Relaxed structures from a DFT study of these cases:
- an O vacancy with added H near the interface of amorphous Al2O3 on amorphous InGaZn4O7
- an O vacancy near the interface of amorphous Al2O3 on amorphous InGaZn4O7

They can include metastable forms and reference structures, such as a clean host or a free molecule. Learned potentials proposed many of the starting structures, and made any amorphous part.

A periodic cell (Al52Ga11HIn11O154Zn44, charge +3), relaxed in r2SCAN:
273
Lattice="11 0 0 0 11 0 0 0 25.5228" pbc="T T T"
Zn 3.559 4.377 0.036
O 2.161 0.284 0.062
Al 3.601 1.316 0.06
Zn 0.539 1.312 0.181
O 5.558 3.945 0.159
Al 10.624 4.57 0.333
Zn 2.283 6.91 0.324
O 8.519 7.61 0.324
Zn 10.515 7.877 0.334
Zn 5.093 8.62 0.407
Ga 6.642 0.459 0.52
In 7.311 5.654 0.484
O 6.985 9.675 0.637
O 3.218 8.799 0.78
Zn 8.603 2.318 1.382
O 2.969 5.568 1.452
O 6.037 7.111 1.492
O 3.951 1.856 1.716
O 10.416 1.619 1.847
O 7.714 4.049 2.005
O 0.891 7.613 2.045
O 6.872 1.383 2.124
O 10.74 4.533 2.154
In 7.746 8.399 2.176
In 5.639 3.15 2.304
Zn 4.435 6.464 2.41
Zn 1.322 5.721 2.573
Zn 2.403 8.899 2.59
Zn 10.744 10.983 2.821
O 9.506 9.492 2.928
Ga 3.058 0.92 3.066
O 1.676 10.644 3.103
Zn 0.364 2.812 3.161
O 4.801 4.799 3.35
Zn 10.585 7.919 3.432
O 8.805 6.85 3.461
In 8.945 4.678 3.586
O 3.779 7.869 3.624
O 6.973 9.516 3.731
O 4.431 10.893 3.749
Zn 6.347 0.524 3.792
O 2.153 2.407 3.808
Zn 5.185 8.99 4.426
O 5.335 2.383 4.475
O 1.879 5.463 4.463
Ga 8.696 10.062 4.635
O 10.26 3.418 4.725
In 3.375 3.823 4.723
O 10.332 0.174 4.836
Zn 5.712 5.681 4.846
O 0.891 8.318 4.842
O 7.469 4.788 5.061
Zn 2.61 7.268 5.09
Zn 1.094 10.335 5.243
O 7.685 0.481 5.34
Ga 8.182 7.022 5.29
O 6.381 7.323 5.518
Zn 4.44 0.697 5.604
Zn 9.49 1.579 5.948
In 0.378 4.864 5.856
O 8.934 8.682 5.883
O 9.712 6.175 5.989
O 2.584 0.333 6.114
O 4.665 4.6 6.139
In 6.493 3.209 6.166
O 5.083 9.813 6.207
In 10.824 7.982 6.636
O 1.867 3.624 6.683
O 3.385 7.758 6.786
Zn 6.696 10.793 6.907
Zn 1.6 1.68 6.969
O 5.517 1.477 7.136
O 8.253 2.454 7.195
Zn 5.506 8.152 7.201
O 0.901 9.584 7.342
Zn 3.079 9.681 7.259
H 9.021 5.253 7.371
O 0.833 6.276 7.511
O 10.797 1.555 7.571
Zn 4.709 5.073 8.001
O 6.319 4.053 8.295
O 9.017 5.028 8.331
Zn 2.575 6.897 8.27
O 6.763 9.572 8.414
Zn 9.769 2.978 8.473
Ga 2.003 3.867 8.546
O 5.594 6.759 8.539
Zn 4.249 1.241 8.576
Zn 0.194 10.891 8.566
Zn 6.981 2.297 8.751
O 2.588 2.156 8.91
O 3.891 10.352 8.92
Zn 7.223 5.612 9.005
Zn 10.633 5.85 9.035
O 3.157 5.13 9.171
O 0.375 4.016 9.422
O 9.617 10.345 9.63
In 8.211 8.853 9.693
O 5.739 1.401 9.983
O 2.481 7.722 9.956
Zn 5.659 10.322 10.048
O 8.634 2.292 10.072
O 1.222 0.001 10.235
O 10.49 7.198 10.342
O 7.581 7.025 10.374
Zn 5.422 7.306 10.363
In 2.89 9.652 10.681
Ga 8.687 0.561 10.769
In 2.16 1.727 10.999
Ga 1.154 7.314 11.137
O 7.377 10.31 11.16
Zn 3.464 5.127 11.252
O 4.856 8.914 11.251
Ga 5.373 2.479 11.423
Ga 8.325 3.537 11.449
O 6.562 3.94 11.362
Zn 0.408 4.379 11.422
Zn 10.868 10.094 11.42
O 3.694 3.208 11.53
O 9.53 4.88 11.684
O 3.519 0.344 11.809
Zn 8.999 6.917 11.775
O 4.933 6.193 11.932
O 1.682 5.756 12.05
O 1.228 8.889 12.065
O 9.811 0.507 12.181
O 0.731 2.663 12.195
O 9.389 8.704 12.549
Zn 6.396 5.34 12.83
O 8.396 2.527 13.002
Zn 4.733 7.895 12.998
Zn 7.769 9.655 13.028
O 5.638 1.587 13.12
Ga 10.208 2.009 13.232
Al 4.125 0.506 13.431
O 8.014 6.24 13.557
Zn 10.981 8.612 13.67
Zn 9.665 5.293 13.789
O 2.989 7.516 13.846
Al 1.973 6.059 14.028
Zn 4.288 3.266 14.106
O 0.157 6.676 14.142
O 6.39 8.355 14.061
Ga 7.017 2.362 14.22
Zn 1.61 2.638 14.183
O 2.695 4.407 14.208
O 3.225 1.634 14.326
O 6.162 4.065 14.334
O 4.226 9.939 14.318
O 0.24 1.209 14.448
O 10.446 3.693 14.364
O 7.196 10.693 14.579
O 1.215 9.591 14.849
Al 2.838 8.883 14.946
Al 7.579 7.314 14.958
Al 5.793 9.764 15.25
Al 0.348 10.956 15.596
O 7.766 1.876 15.82
O 9.101 7.782 15.793
O 1.712 5.983 15.91
O 9.677 10.386 15.948
Al 8.103 0.167 16.011
O 4.287 5.692 15.987
Al 0.083 6.734 16
Al 10.719 3.75 16.102
Al 2.891 4.458 16.135
Al 5.852 4.779 16.078
O 1.453 3.23 16.237
O 4.585 3.244 16.164
O 6.769 6.38 16.176
O 5.32 0.144 16.54
O 10.052 5.39 16.528
O 3.17 8.375 16.588
O 6.432 8.901 16.672
O 7.354 4.154 16.995
Al 9.705 8.94 16.987
O 0.851 0.51 17.102
Al 4.814 1.771 17.111
O 0.308 8.173 17.069
O 9.812 2.857 17.249
Al 3.519 6.49 17.426
Al 1.584 1.976 17.531
Al 7.919 2.527 17.567
Al 8.548 5.324 17.55
O 7.713 0.008 17.751
Al 6.417 7.441 17.775
Al 1.898 8.624 17.833
O 3.255 1.508 17.92
O 3.007 4.736 17.905
Al 6.064 10.233 17.979
O 6.134 2.315 18.221
O 5.038 6.499 18.413
O 7.787 6.588 18.531
O 2.415 7.18 18.634
O 9.441 9.409 18.678
O 2.198 10.011 18.84
O 1.065 2.927 18.919
O 5.922 8.789 19.041
O 8.757 1.889 19.121
Al 10.177 3.046 19.116
O 9.165 4.559 19.102
Al 3.299 0.326 19.244
O 5.059 0.104 19.322
Al 8.915 0.125 19.265
Al 2.472 4.172 19.46
Al 5.707 3.083 19.734
O 3.898 3.094 20.073
O 6.439 4.675 20.065
O 1.11 5.266 20.081
Al 8.164 5.604 20.149
Al 5.176 5.916 20.079
O 0.695 8.382 20.146
Al 9.967 8.493 20.081
O 10.647 0.216 20.275
Al 1.99 6.941 20.336
Al 1.165 10.115 20.417
O 9.283 6.99 20.479
O 3.549 5.571 20.631
Al 4.994 8.641 20.553
O 7.726 10.774 20.581
O 2.421 0.415 20.791
Al 6.071 0.324 20.857
O 10.51 2.986 20.961
O 3.268 8.335 20.979
O 5.84 2.039 21.154
O 5.833 7.163 21.174
Al 0.559 4.314 21.427
Al 10.721 1.384 21.689
O 9.498 9.159 21.685
O 5.276 9.961 21.672
Al 4.159 2.597 21.82
O 8.37 5.498 22.019
O 2.176 3.711 22.057
O 1.8 6.618 22.145
Al 9.006 7.248 22.212
Al 8.359 10.437 22.261
O 0.94 10.032 22.359
Al 3.261 5.323 22.496
Al 2.326 0.287 22.585
O 9.222 1.064 22.559
Al 2.932 8.062 22.747
O 3.925 1.125 22.797
O 4.656 4.042 22.779
O 6.81 0.287 23.029
O 1.04 1.577 22.979
O 10.787 4.765 22.979
Al 5.928 7.218 23.048
O 4.172 6.826 23.149
O 7.623 7.859 23.07
Al 8.955 4.513 23.309
O 10.405 7.46 23.319
O 7.53 3.326 23.377
Al 10.587 9.29 23.363
Al 5.048 10.55 23.398
O 3.236 9.827 23.513
Al 7.881 1.614 23.561
Al 0.8 6.321 23.658
Al 1.628 3.24 23.792
Al 5.995 4.145 23.904
O 8.922 9.879 23.948
O 2.271 5.071 24.096
O 6.445 5.821 24.097
O 5.749 8.834 24.123
O 1.907 7.845 24.237
Al 7.677 8.81 24.609
O 3.01 2.716 24.789
Al 2.106 9.546 25.024
O 5.038 0.382 25.116
O 0.38 3.152 25.14
O 9.02 4.705 25.099
O 0.276 9.535 25.081
O 8.005 1.442 25.291
O 0.329 6.114 25.436

A periodic cell (Al52Ga11HIn11O154Zn44, charge +3), relaxed in r2SCAN:
273
Lattice="11 0 0 0 11 0 0 0 25.5228" pbc="T T T"
O 2.207 0.316 0.02
Al 3.648 1.345 0.027
Zn 3.634 4.384 0.039
Zn 0.575 1.337 0.117
O 5.639 3.968 0.145
Zn 2.369 6.87 0.225
Al 10.668 4.6 0.347
O 8.567 7.653 0.257
Zn 5.073 8.586 0.344
Zn 10.578 7.892 0.369
Ga 6.68 0.525 0.502
In 7.367 5.697 0.503
O 7.044 9.75 0.587
O 3.212 8.796 0.744
Zn 8.671 2.392 1.39
O 3.054 5.596 1.429
O 6.035 7.17 1.4
O 4.042 1.891 1.678
O 10.466 1.61 1.791
O 6.941 1.383 2.144
O 7.818 4.101 2.062
O 0.84 7.596 2.059
In 7.787 8.498 2.058
O 10.805 4.549 2.162
In 5.759 3.19 2.264
Zn 4.52 6.472 2.423
Zn 1.401 5.719 2.549
Zn 2.358 8.855 2.543
Zn 10.828 10.935 2.671
O 9.59 9.461 2.946
Ga 3.135 0.947 3.003
O 1.756 10.673 2.997
Zn 0.382 2.792 3.136
O 4.957 4.812 3.341
O 8.357 6.9 3.345
Zn 10.598 7.763 3.535
O 3.787 7.899 3.548
In 9.008 4.861 3.726
O 4.505 10.925 3.725
O 2.212 2.401 3.777
Zn 6.371 0.639 3.855
O 7.071 9.324 3.868
O 2.127 5.445 4.389
Zn 5.08 9.059 4.397
O 5.366 2.374 4.495
Ga 8.899 10.225 4.603
O 10.454 0.293 4.746
O 10.299 3.348 4.731
In 3.517 3.783 4.666
O 1.047 8.461 4.794
Zn 5.868 5.572 4.916
O 10.29 6.286 4.921
Ga 7.729 7.754 4.886
Zn 2.682 7.285 5.05
Zn 1.199 10.394 5.066
O 7.578 4.676 5.226
O 7.758 0.535 5.299
O 6.139 7.316 5.574
Zn 4.442 0.66 5.651
In 0.554 4.823 5.679
O 8.984 8.759 5.814
Zn 9.595 1.745 5.879
O 2.593 0.26 6.133
In 6.549 3.162 6.226
O 4.723 4.521 6.181
O 5.175 9.861 6.165
In 10.826 7.898 6.455
O 1.904 3.562 6.651
O 3.337 7.791 6.789
H 8.706 5.645 6.92
Zn 6.764 10.802 6.896
Zn 1.635 1.638 6.962
O 5.564 1.477 7.179
Zn 5.358 8.22 7.242
O 8.349 2.466 7.291
O 0.763 6.205 7.371
Zn 2.854 9.633 7.358
O 10.841 1.406 7.526
O 0.836 9.398 7.451
O 8.844 6.166 7.733
Zn 4.708 5.029 8.034
Zn 2.496 6.854 8.217
O 6.425 4.129 8.334
O 6.753 9.591 8.412
Ga 1.925 3.848 8.5
O 5.458 6.789 8.542
Zn 4.232 1.223 8.582
Zn 9.858 2.701 8.552
Zn 0.16 10.768 8.565
Zn 6.977 2.344 8.818
Zn 7.214 5.83 8.785
Zn 10.452 5.85 8.823
O 2.548 2.152 8.908
O 3.849 10.336 8.908
O 3.083 5.097 9.138
O 0.201 4.03 9.27
In 8.2 8.831 9.663
O 9.577 10.343 9.658
O 2.433 7.703 9.898
O 5.708 1.394 9.989
Zn 5.632 10.297 10.04
O 8.621 2.255 10.115
O 1.199 10.977 10.234
O 10.427 7.099 10.261
O 7.518 7.036 10.363
Zn 5.382 7.273 10.382
In 2.857 9.615 10.686
Ga 8.634 0.523 10.819
In 2.138 1.698 10.998
Ga 1.083 7.275 11.044
Zn 3.417 5.102 11.242
O 4.813 8.896 11.25
O 7.326 10.278 11.172
Zn 0.33 4.388 11.331
Ga 5.325 2.447 11.442
O 6.508 3.896 11.4
Zn 10.84 10.086 11.416
O 3.65 3.185 11.513
Ga 8.27 3.526 11.459
O 9.472 4.869 11.659
Zn 8.954 6.893 11.737
O 3.491 0.319 11.815
O 4.885 6.165 11.941
O 1.626 5.732 11.993
O 1.176 8.832 12.01
O 0.663 2.673 12.106
O 9.772 0.466 12.221
O 9.361 8.668 12.519
Zn 6.363 5.33 12.828
O 8.384 2.519 13.009
Zn 4.716 7.88 12.998
Zn 7.749 9.624 13.024
O 5.614 1.567 13.134
Ga 10.196 2.006 13.21
Al 4.095 0.497 13.437
O 7.99 6.228 13.548
Zn 10.961 8.592 13.635
Zn 9.645 5.285 13.768
O 2.96 7.512 13.818
Al 1.941 6.056 13.987
Zn 1.595 2.673 14.149
Zn 4.283 3.26 14.123
O 0.134 6.666 14.114
O 6.372 8.346 14.058
Ga 7.001 2.353 14.219
O 2.692 4.416 14.174
O 3.197 1.643 14.311
O 10.458 3.696 14.34
O 6.157 4.058 14.337
O 4.211 9.935 14.322
O 0.266 1.217 14.4
O 7.194 10.684 14.57
O 1.201 9.582 14.805
Al 7.577 7.312 14.946
Al 2.821 8.872 14.928
Al 5.786 9.766 15.245
Al 0.358 10.963 15.552
O 7.768 1.876 15.812
O 9.105 7.795 15.772
O 1.692 5.981 15.872
O 9.687 10.401 15.924
Al 8.106 0.167 15.995
O 4.289 5.704 15.966
Al 0.07 6.743 15.973
Al 10.724 3.763 16.082
Al 2.877 4.487 16.112
Al 5.853 4.783 16.074
O 1.458 3.244 16.217
O 4.588 3.252 16.163
O 6.778 6.382 16.173
O 5.326 0.153 16.532
O 10.044 5.397 16.504
O 3.165 8.374 16.57
O 6.438 8.908 16.662
O 7.359 4.157 16.988
O 0.315 8.177 17.05
Al 9.719 8.955 16.965
O 0.88 0.511 17.054
Al 4.827 1.78 17.11
O 9.824 2.863 17.23
Al 3.542 6.507 17.415
Al 1.598 1.98 17.501
Al 8.551 5.331 17.537
Al 7.934 2.532 17.554
O 7.728 0.015 17.738
Al 6.435 7.452 17.766
Al 1.902 8.635 17.826
O 3.267 1.523 17.915
O 3.011 4.759 17.882
Al 6.079 10.243 17.968
O 6.149 2.323 18.216
O 5.059 6.506 18.398
O 7.805 6.601 18.521
O 2.437 7.195 18.622
O 9.469 9.43 18.657
O 2.212 10.028 18.823
O 1.083 2.934 18.89
O 5.943 8.8 19.031
O 8.778 1.903 19.107
Al 10.198 3.06 19.1
O 9.185 4.572 19.086
Al 8.939 0.14 19.249
Al 3.316 0.338 19.234
O 5.076 0.116 19.31
Al 2.486 4.176 19.43
Al 5.728 3.106 19.723
O 3.919 3.123 20.061
O 6.465 4.695 20.056
O 1.143 5.274 20.066
Al 8.194 5.622 20.139
Al 5.203 5.936 20.069
O 0.725 8.399 20.13
Al 9.998 8.512 20.058
O 10.676 0.238 20.26
Al 2.025 6.951 20.323
Al 1.19 10.132 20.41
O 9.314 7.01 20.453
Al 5.022 8.666 20.546
O 3.579 5.602 20.626
O 7.749 10.798 20.564
O 2.446 0.432 20.783
Al 6.095 0.351 20.838
O 10.548 3.007 20.943
O 3.295 8.362 20.962
O 5.858 2.063 21.142
O 5.857 7.184 21.162
Al 0.595 4.331 21.418
Al 10.756 1.407 21.676
O 9.529 9.185 21.657
O 5.308 9.989 21.661
Al 4.182 2.633 21.815
O 8.406 5.531 22.009
O 2.216 3.736 22.057
O 1.83 6.636 22.127
Al 9.034 7.284 22.183
Al 8.395 10.468 22.238
O 0.968 10.056 22.353
O 9.255 1.095 22.54
Al 3.299 5.356 22.488
Al 2.357 0.312 22.578
Al 2.957 8.094 22.725
O 3.951 1.156 22.789
O 4.7 4.078 22.773
O 6.85 0.319 23.021
O 1.07 1.605 22.975
O 10.823 4.793 22.963
Al 5.964 7.247 23.033
O 7.646 7.913 23.021
O 4.202 6.865 23.147
Al 8.994 4.554 23.308
O 10.427 7.485 23.293
O 7.579 3.362 23.352
Al 10.618 9.31 23.358
Al 5.086 10.579 23.384
O 3.272 9.851 23.495
Al 7.923 1.649 23.55
Al 0.815 6.351 23.633
Al 1.667 3.282 23.79
Al 6.054 4.188 23.886
O 8.964 9.918 23.921
O 2.321 5.112 24.092
O 6.498 5.863 24.09
O 5.785 8.869 24.106
O 1.916 7.88 24.2
Al 7.713 8.851 24.565
O 3.055 2.753 24.775
Al 2.13 9.569 25.003
O 5.084 0.417 25.093
O 0.421 3.192 25.127
O 9.062 4.734 25.101
O 0.303 9.565 25.084
O 8.038 1.52 25.289
O 0.374 6.135 25.414

A periodic cell (Al52Ga11HIn11O154Zn44, charge +1), relaxed in r2SCAN:
273
Lattice="11 0 0 0 11 0 0 0 25.5228" pbc="T T T"
Al 3.562 1.326 0.051
Zn 3.505 4.382 0.077
Zn 0.507 1.34 0.234
O 5.503 3.976 0.178
Al 10.594 4.582 0.337
Zn 2.211 6.915 0.333
O 8.47 7.626 0.262
Zn 4.985 8.572 0.319
Ga 6.608 0.474 0.467
Zn 10.463 7.887 0.47
O 6.97 9.702 0.547
In 7.284 5.689 0.568
O 3.124 8.804 0.772
Zn 8.555 2.296 1.379
O 5.857 7.139 1.389
O 2.878 5.578 1.469
O 3.891 1.864 1.705
O 10.364 1.56 1.866
O 7.675 4.001 2.005
O 6.821 1.382 2.054
O 10.708 4.495 2.147
In 7.626 8.429 2.094
O 0.763 7.602 2.159
In 5.591 3.165 2.341
Zn 4.351 6.479 2.45
Zn 1.261 5.705 2.642
Zn 2.317 8.893 2.598
Zn 10.717 10.872 2.799
O 9.497 9.327 2.946
O 1.637 10.66 3.041
Ga 2.994 0.952 3.076
O 8.186 6.688 3.093
Zn 0.28 2.76 3.224
O 4.644 4.785 3.384
In 8.955 4.68 3.548
O 6.872 9.618 3.598
Zn 10.568 7.77 3.704
O 3.652 7.885 3.652
Zn 6.297 0.591 3.762
O 2.106 2.448 3.803
O 4.37 10.942 3.751
O 5.531 2.397 4.404
Zn 5.113 9.021 4.388
O 1.723 5.51 4.541
Ga 8.6 10.108 4.463
O 10.276 0.122 4.797
O 10.156 3.337 4.766
In 3.144 3.935 4.839
Zn 5.555 5.635 4.876
O 9.862 6.293 4.943
Ga 7.976 6.817 4.982
O 7.443 4.893 5.092
O 0.781 8.422 5.099
Zn 2.452 7.31 5.163
O 7.672 0.473 5.29
Zn 1.048 10.382 5.348
O 6.222 7.345 5.355
Zn 4.423 0.739 5.578
O 8.641 8.597 5.669
Zn 9.479 1.576 5.901
O 2.571 0.442 6.044
In 0.069 4.92 6.02
In 6.517 3.207 6.157
O 4.613 4.517 6.19
O 5.093 9.843 6.188
H 8.014 8.828 6.377
O 1.753 3.696 6.686
O 3.392 7.787 6.789
Zn 6.667 10.928 6.916
Zn 1.593 1.734 6.979
In 10.779 8.176 7.013
O 5.442 1.53 7.069
Zn 5.426 8.14 7.104
O 8.187 2.316 7.175
Zn 3.108 9.753 7.264
O 1.066 9.769 7.435
O 0.82 6.35 7.458
O 10.784 1.587 7.554
O 9.37 4.952 7.867
Zn 4.864 5.112 8.044
O 6.496 4.117 8.228
Zn 2.578 6.898 8.255
O 7.008 9.666 8.332
Zn 9.748 3.052 8.358
O 5.829 6.786 8.388
Ga 2.063 3.911 8.536
Zn 4.285 1.245 8.591
Zn 7.622 5.67 8.57
Zn 0.236 0.018 8.658
Zn 7.056 2.356 8.803
O 2.632 2.188 8.891
In 8.744 8.62 8.923
O 4.054 10.341 8.889
Zn 10.619 5.823 9.028
O 3.261 5.16 9.133
O 0.505 4.059 9.489
O 9.703 10.326 9.72
O 5.77 1.446 9.92
O 2.552 7.757 9.926
O 8.726 2.287 10.049
Zn 5.921 10.252 9.982
O 7.83 7.067 10.108
O 1.35 0.025 10.265
Zn 5.804 7.317 10.272
O 10.653 7.099 10.414
In 3.044 9.674 10.635
Ga 8.733 0.525 10.78
In 2.235 1.764 11.009
Zn 3.601 5.154 11.199
Ga 1.298 7.319 11.166
O 5 8.865 11.156
O 7.301 10.59 11.335
Ga 5.443 2.425 11.422
Ga 8.411 3.516 11.421
O 6.635 3.872 11.388
Zn 0.496 4.429 11.433
Zn 10.946 10.078 11.402
O 3.784 3.229 11.557
O 9.591 4.875 11.672
Zn 9.042 7.043 11.659
O 3.63 0.371 11.793
O 5.1 6.21 11.824
O 1.835 5.765 12.083
O 1.331 8.905 12.078
O 9.942 0.545 12.15
O 0.83 2.706 12.234
O 9.45 8.726 12.603
Zn 6.495 5.315 12.784
Zn 4.821 7.887 12.896
O 8.471 2.538 13.013
Zn 7.806 9.695 12.976
O 5.671 1.623 13.169
Ga 10.28 2.025 13.212
Al 4.176 0.521 13.433
O 8.073 6.271 13.508
Zn 9.745 5.344 13.692
Zn 0.055 8.625 13.658
O 3.104 7.522 13.844
Zn 4.337 3.261 14.046
Al 2.077 6.071 14.026
O 6.424 8.358 14.049
Ga 7.085 2.389 14.209
Zn 1.654 2.667 14.182
O 2.764 4.415 14.241
O 0.26 6.685 14.162
O 3.246 1.631 14.321
O 6.217 4.086 14.331
O 4.277 9.959 14.308
O 10.499 3.754 14.354
O 0.252 1.271 14.508
O 7.247 10.681 14.599
O 1.279 9.618 14.847
Al 7.629 7.321 14.912
Al 2.905 8.901 14.923
Al 5.84 9.757 15.225
Al 0.395 10.973 15.595
O 7.797 1.886 15.827
O 9.114 7.803 15.79
O 1.823 6.024 15.948
Al 8.145 0.178 16.01
Al 5.904 4.795 16.047
O 4.349 5.696 15.999
Al 0.175 6.732 16.005
O 9.726 10.41 15.963
O 4.608 3.246 16.143
Al 10.75 3.773 16.085
Al 2.977 4.43 16.14
O 1.488 3.256 16.245
O 6.84 6.388 16.162
O 5.334 0.158 16.534
O 10.114 5.42 16.554
O 3.206 8.4 16.58
O 6.4 8.9 16.675
O 7.385 4.17 16.982
Al 9.738 8.946 16.968
O 0.898 0.514 17.111
Al 4.834 1.777 17.095
O 0.345 8.191 17.054
O 9.846 2.878 17.236
Al 3.504 6.497 17.391
Al 1.605 1.996 17.525
Al 8.563 5.368 17.518
Al 7.946 2.554 17.554
O 7.726 10.991 17.742
Al 6.415 7.451 17.762
Al 1.933 8.649 17.812
O 3.276 1.531 17.922
O 3.049 4.729 17.917
Al 6.063 10.238 17.963
O 6.152 2.332 18.21
O 5.025 6.533 18.405
O 7.779 6.599 18.533
O 2.413 7.192 18.619
O 9.464 9.408 18.663
O 2.216 10.015 18.846
O 1.081 2.934 18.92
O 5.932 8.807 19.048
O 8.78 1.891 19.091
Al 10.191 3.066 19.094
O 9.156 4.566 19.078
Al 8.92 0.124 19.242
Al 3.303 0.345 19.246
O 5.064 0.126 19.313
Al 2.476 4.184 19.468
Al 5.703 3.088 19.72
O 6.423 4.684 20.046
O 3.898 3.091 20.088
O 1.095 5.281 20.062
Al 8.155 5.607 20.129
Al 5.157 5.922 20.058
Al 9.973 8.488 20.065
O 0.698 8.393 20.153
O 10.647 0.228 20.266
Al 1.983 6.949 20.322
Al 1.16 10.125 20.415
O 9.302 6.977 20.46
Al 4.986 8.643 20.542
O 3.534 5.568 20.623
O 7.726 10.788 20.558
Al 6.073 0.329 20.848
O 2.412 0.416 20.792
O 10.502 3.011 20.939
O 3.261 8.329 20.975
O 5.857 2.051 21.146
O 5.808 7.159 21.165
Al 0.529 4.352 21.423
O 5.253 9.974 21.648
Al 10.707 1.41 21.669
O 9.479 9.161 21.653
Al 4.191 2.602 21.826
O 8.336 5.518 22.003
O 2.14 3.75 22.055
O 1.78 6.617 22.135
Al 8.985 7.267 22.182
Al 8.359 10.451 22.236
O 0.91 10.048 22.375
O 9.2 1.091 22.526
Al 3.23 5.322 22.499
Al 2.302 0.304 22.588
Al 2.916 8.058 22.741
O 3.913 1.132 22.779
O 4.642 4.053 22.79
O 1.023 1.605 22.949
O 6.794 0.297 22.997
O 10.741 4.786 22.976
Al 5.912 7.212 23.038
O 7.592 7.89 23.019
O 4.153 6.817 23.148
Al 8.9 4.561 23.33
O 10.378 7.463 23.286
O 7.493 3.352 23.38
Al 10.567 9.28 23.378
Al 5.02 10.552 23.376
Al 7.857 1.638 23.528
O 3.21 9.829 23.496
Al 0.764 6.338 23.659
Al 1.599 3.254 23.786
Al 5.965 4.178 23.943
O 8.912 9.892 23.913
O 2.232 5.086 24.104
O 6.457 5.843 24.113
O 5.705 8.84 24.078
O 1.877 7.849 24.218
Al 7.659 8.821 24.569
O 2.988 2.732 24.772
Al 2.052 9.552 25.006
O 4.993 0.393 25.083
O 0.352 3.164 25.137
O 8.985 4.731 25.116
O 0.231 9.502 25.108
O 7.994 1.447 25.249
O 0.285 6.141 25.445
O 2.111 0.305 25.511
